Relaxed structures: Fm-3m CaF2(110) on F-43m HoAuSn(110)

3 cells of CaF2(110) on 2 of HoAuSn(110), with [1-1-2] along [001]; the film is strained by −0.1% and −0.1% in the plane and +0.1% along its normal. The learned potential PET-MAD placed the film on the substrate, for up to three pairs of terminations. DFT then relaxed up to 6 Å on each side of the interface, with the rest of the substrate held and the rest of the film rigid, and the same atoms of each slab alone.

The interface (20 Au, 30 Ca, 60 F, 20 Ho and 20 Sn atoms), relaxed in r2SCAN+rVV10:
150
Lattice="0 6.6378 0 -9.3873 0 0 0 0 56" pbc="T T F"
Sn -7.042 6.595 7.103
Sn -2.348 6.595 7.103
Au -4.695 1.532 7.287
Au -0.001 1.532 7.287
Ho -7.044 3.34 7.31
Ho -2.35 3.34 7.31
Ho -4.693 0.022 9.63
Ho 0 0.022 9.63
Sn -4.694 3.345 9.637
Sn 0 3.345 9.637
Au -7.04 5.004 9.661
Au -2.346 5.004 9.661
Sn -7.04 0 12.023
Sn -2.347 0 12.023
Au -4.694 1.659 12.023
Au 0 1.659 12.023
Ho -7.04 3.319 12.023
Ho -2.347 3.319 12.023
Ho -4.694 0 14.37
Ho 0 0 14.37
Sn -4.694 3.319 14.37
Sn 0 3.319 14.37
Au -7.04 4.978 14.37
Au -2.347 4.978 14.37
Sn -7.04 0 16.717
Sn -2.347 0 16.717
Au -4.694 1.659 16.717
Au 0 1.659 16.717
Ho -7.04 3.319 16.717
Ho -2.347 3.319 16.717
Ho -4.694 0 19.063
Ho 0 0 19.063
Sn -4.694 3.319 19.063
Sn 0 3.319 19.063
Au -7.04 4.978 19.063
Au -2.347 4.978 19.063
Sn -7.04 0 21.41
Sn -2.347 0 21.41
Au -4.694 1.659 21.41
Au 0 1.659 21.41
Ho -7.04 3.319 21.41
Ho -2.347 3.319 21.41
Ho -4.694 0 23.757
Ho 0 0 23.757
Sn -4.694 3.319 23.757
Sn 0 3.319 23.757
Au -7.04 4.978 23.757
Au -2.347 4.978 23.757
Sn -7.036 0.069 26.1
Sn -2.353 0.051 26.114
Au -9.38 1.637 26.098
Au -4.699 1.652 26.087
Ho -7.051 3.335 26.115
Ho -2.338 3.304 26.097
Au -2.379 4.923 28.309
Sn -9.357 3.356 28.442
Sn -4.779 3.381 28.423
Au -7.046 5.077 28.352
Ho -4.673 0.075 28.6
Ho -0.036 6.636 28.573
F -9.372 0.13 30.717
F -4.686 6.568 30.743
F -2.956 2.122 31.546
Ca -0.675 2.305 31.504
Ca -3.816 4.215 31.473
Ca -6.99 6.551 31.46
F -1.535 4.4 31.586
F -7.817 1.992 31.692
F -6.032 4.554 31.779
F -6.028 0.908 33.292
F -1.357 0.994 33.333
Ca -6.944 3.234 33.331
F -3.181 5.505 33.321
F -7.925 5.596 33.28
Ca -3.755 1.061 33.37
F -4.583 3.181 33.446
Ca -0.792 5.434 33.415
F -9.303 3.303 33.466
F -7.699 2.109 35.263
F -3 2.114 35.286
Ca -0.674 2.125 35.304
F -6.221 4.37 35.255
Ca -3.865 4.356 35.298
F -1.542 4.362 35.293
F -9.316 6.553 35.332
Ca -6.958 6.561 35.257
F -4.605 6.567 35.321
F -6.179 1.027 37.208
Ca -3.832 1.027 37.208
F -1.485 1.027 37.208
F -9.308 3.239 37.208
Ca -6.961 3.239 37.208
F -4.614 3.239 37.208
F -7.743 5.452 37.208
F -3.05 5.452 37.208
Ca -0.703 5.452 37.208
F -7.743 2.133 39.129
F -3.05 2.133 39.129
Ca -0.703 2.133 39.129
F -6.179 4.346 39.129
Ca -3.832 4.346 39.129
F -1.485 4.346 39.129
F -9.308 6.558 39.129
Ca -6.961 6.558 39.129
F -4.614 6.558 39.129
F -6.179 1.027 41.05
Ca -3.832 1.027 41.05
F -1.485 1.027 41.05
F -9.308 3.239 41.05
Ca -6.961 3.239 41.05
F -4.614 3.239 41.05
F -7.743 5.452 41.05
F -3.05 5.452 41.05
Ca -0.703 5.452 41.05
F -7.743 2.133 42.972
F -3.05 2.133 42.972
Ca -0.703 2.133 42.972
F -6.179 4.346 42.972
Ca -3.832 4.346 42.972
F -1.485 4.346 42.972
F -9.308 6.558 42.972
Ca -6.961 6.558 42.972
F -4.614 6.558 42.972
F -6.178 1.025 44.904
Ca -3.832 1.026 44.869
F -1.482 1.03 44.903
F -9.308 3.237 44.904
Ca -6.961 3.239 44.869
F -4.611 3.243 44.903
F -7.74 5.455 44.903
F -3.049 5.45 44.904
Ca -0.702 5.452 44.869
F -7.745 2.126 46.79
F -3.044 2.136 46.788
F -6.173 4.349 46.788
F -1.487 4.339 46.79
F -9.302 6.562 46.788
F -4.616 6.551 46.79
Ca -0.702 2.131 46.894
Ca -3.831 4.343 46.894
Ca -6.96 6.556 46.894
Ca -3.83 1.024 48.568
Ca -6.959 3.237 48.568
Ca -0.701 5.449 48.568
F -1.522 0.969 48.747
F -4.652 3.182 48.747
F -7.781 5.395 48.747
F -6.137 1.08 48.755
F -9.266 3.293 48.755
F -3.007 5.505 48.755

The strained slab of Fm-3m CaF2(110) alone (30 Ca and 60 F atoms), relaxed in r2SCAN+rVV10:
90
Lattice="0 6.6378 0 -9.3873 0 0 0 0 30.72" pbc="T T F"
F -7.777 2.075 6.718
F -3.012 2.176 6.717
F -1.519 4.287 6.718
F -6.141 4.388 6.717
F -4.648 6.5 6.718
F -9.27 6.601 6.717
Ca -0.701 2.125 6.883
Ca -3.83 4.338 6.883
Ca -6.96 6.55 6.883
Ca -3.831 1.019 8.567
Ca -6.96 3.231 8.567
Ca -0.702 5.444 8.567
F -6.174 1.024 8.668
F -1.487 1.014 8.667
F -9.303 3.237 8.668
F -4.616 3.227 8.667
F -7.745 5.44 8.667
F -3.045 5.45 8.668
F -7.741 2.129 10.552
F -3.051 2.123 10.552
Ca -0.702 2.126 10.586
F -6.18 4.336 10.552
Ca -3.831 4.338 10.586
F -1.483 4.341 10.552
F -9.309 6.549 10.552
Ca -6.96 6.551 10.586
F -4.612 6.554 10.552
F -6.179 1.02 12.478
Ca -3.832 1.02 12.478
F -1.485 1.02 12.478
F -9.308 3.233 12.478
Ca -6.961 3.233 12.478
F -4.614 3.233 12.478
F -7.744 5.445 12.478
F -3.05 5.445 12.478
Ca -0.703 5.445 12.478
F -7.744 2.126 14.399
F -3.05 2.126 14.399
Ca -0.703 2.126 14.399
F -6.179 4.339 14.399
Ca -3.832 4.339 14.399
F -1.485 4.339 14.399
F -9.308 6.552 14.399
Ca -6.961 6.552 14.399
F -4.614 6.552 14.399
F -6.179 1.02 16.321
Ca -3.832 1.02 16.321
F -1.485 1.02 16.321
F -9.308 3.233 16.321
Ca -6.961 3.233 16.321
F -4.614 3.233 16.321
F -7.744 5.445 16.321
F -3.05 5.445 16.321
Ca -0.703 5.445 16.321
F -7.744 2.126 18.242
F -3.05 2.126 18.242
Ca -0.703 2.126 18.242
F -6.179 4.339 18.242
Ca -3.832 4.339 18.242
F -1.485 4.339 18.242
F -9.308 6.552 18.242
Ca -6.961 6.552 18.242
F -4.614 6.552 18.242
Ca -3.832 1.02 20.139
Ca -6.961 3.232 20.139
Ca -0.703 5.445 20.139
F -6.179 1.018 20.174
F -1.482 1.023 20.173
F -9.308 3.231 20.174
F -4.611 3.236 20.173
F -7.74 5.448 20.173
F -3.05 5.443 20.174
F -7.746 2.119 22.06
F -3.044 2.13 22.059
F -6.173 4.342 22.059
F -1.488 4.332 22.06
F -4.617 6.545 22.06
F -9.302 6.555 22.059
Ca -0.702 2.124 22.164
Ca -3.831 4.336 22.164
Ca -6.96 6.549 22.164
Ca -3.83 1.017 23.838
Ca -6.959 3.23 23.838
Ca -0.701 5.443 23.838
F -1.523 0.963 24.017
F -6.137 1.073 24.025
F -4.652 3.175 24.017
F -9.266 3.286 24.025
F -7.781 5.388 24.017
F -3.008 5.499 24.025
